Relaxed crystal structures

SrMgSiS4 (I-4), relaxed in r2SCAN+rVV10:
{"group": "I-4", "cell": {"a": 6.526, "c": 7.605}, "sites": [["Sr", "2a", 0, 0, 0], ["Si", "2b", 0, 0, 0.5], ["Mg", "2c", 0, 0.5, 0.25], ["S", "8g", 0.1884, 0.1922, 0.3414]]}
